Relaxed crystal structures

MgVFe4Si2 (P4/mmm), relaxed in r2SCAN:
{"group": "P4/mmm", "cell": {"a": 3.957, "c": 5.62}, "sites": [["Mg", "1a", 0, 0, 0], ["V", "1d", 0.5, 0.5, 0.5], ["Si", "1c", 0.5, 0.5, 0], ["Si", "1b", 0, 0, 0.5], ["Fe", "4i", 0, 0.5, 0.2601]]}

MgVFe4Si2 (P4/mmm), relaxed in PBEsol:
{"group": "P4/mmm", "cell": {"a": 3.948, "c": 5.617}, "sites": [["Mg", "1a", 0, 0, 0], ["V", "1d", 0.5, 0.5, 0.5], ["Si", "1c", 0.5, 0.5, 0], ["Si", "1b", 0, 0, 0.5], ["Fe", "4i", 0, 0.5, 0.2601]]}

MgCo3SiB (P-62m), relaxed in r2SCAN:
{"group": "P-62m", "cell": {"a": 8.826, "c": 2.752}, "sites": [["Mg", "3f", 0.4183, 0, 0], ["Si", "3f", 0.7489, 0, 0], ["Co", "3g", 0.164, 0, 0.5], ["Co", "6k", 0.7106, 0.191, 0.5], ["B", "1a", 0, 0, 0], ["B", "2c", "1/3", "2/3", 0]]}

MgCo3SiB (P-62m), no spin, relaxed in r2SCAN:
{"group": "P-62m", "cell": {"a": 8.814, "c": 2.756}, "sites": [["Mg", "3f", 0.418, 0, 0], ["Si", "3f", 0.7489, 0, 0], ["Co", "3g", 0.1633, 0, 0.5], ["Co", "6k", 0.7107, 0.191, 0.5], ["B", "1a", 0, 0, 0], ["B", "2c", "1/3", "2/3", 0]]}

MgFe2Co2Si3 (P-4m2), relaxed in r2SCAN:
{"group": "P-4m2", "cell": {"a": 3.901, "c": 5.687}, "sites": [["Mg", "1a", 0, 0, 0], ["Si", "1b", 0.5, 0.5, 0], ["Si", "1c", 0.5, 0.5, 0.5], ["Si", "1d", 0, 0, 0.5], ["Fe", "2g", 0, 0.5, 0.268], ["Co", "2g", 0, 0.5, 0.736]]}

MgCr4SiB4 (Cmmm), relaxed in r2SCAN:
{"group": "Cmmm", "cell": {"a": 2.927, "b": 11.033, "c": 5.857}, "sites": [["Mg", "2a", 0, 0, 0], ["Si", "2d", 0, 0, 0.5], ["Cr", "8n", 0, 0.3528, 0.2578], ["B", "4i", 0, 0.2079, 0], ["B", "4j", 0, 0.2052, 0.5]]}

MgCo4BeSi2 (P4/mmm), relaxed in r2SCAN:
{"group": "P4/mmm", "cell": {"a": 3.843, "c": 5.616}, "sites": [["Mg", "1a", 0, 0, 0], ["Be", "1d", 0.5, 0.5, 0.5], ["Si", "1c", 0.5, 0.5, 0], ["Si", "1b", 0, 0, 0.5], ["Co", "4i", 0, 0.5, 0.2662]]}

MgRh3SiB (P-62m), relaxed in r2SCAN:
{"group": "P-62m", "cell": {"a": 9.475, "c": 2.897}, "sites": [["Mg", "3f", 0.4201, 0, 0], ["Si", "3f", 0.7509, 0, 0], ["Rh", "3g", 0.1696, 0, 0.5], ["Rh", "6k", 0.7053, 0.185, 0.5], ["B", "1a", 0, 0, 0], ["B", "2c", "1/3", "2/3", 0]]}
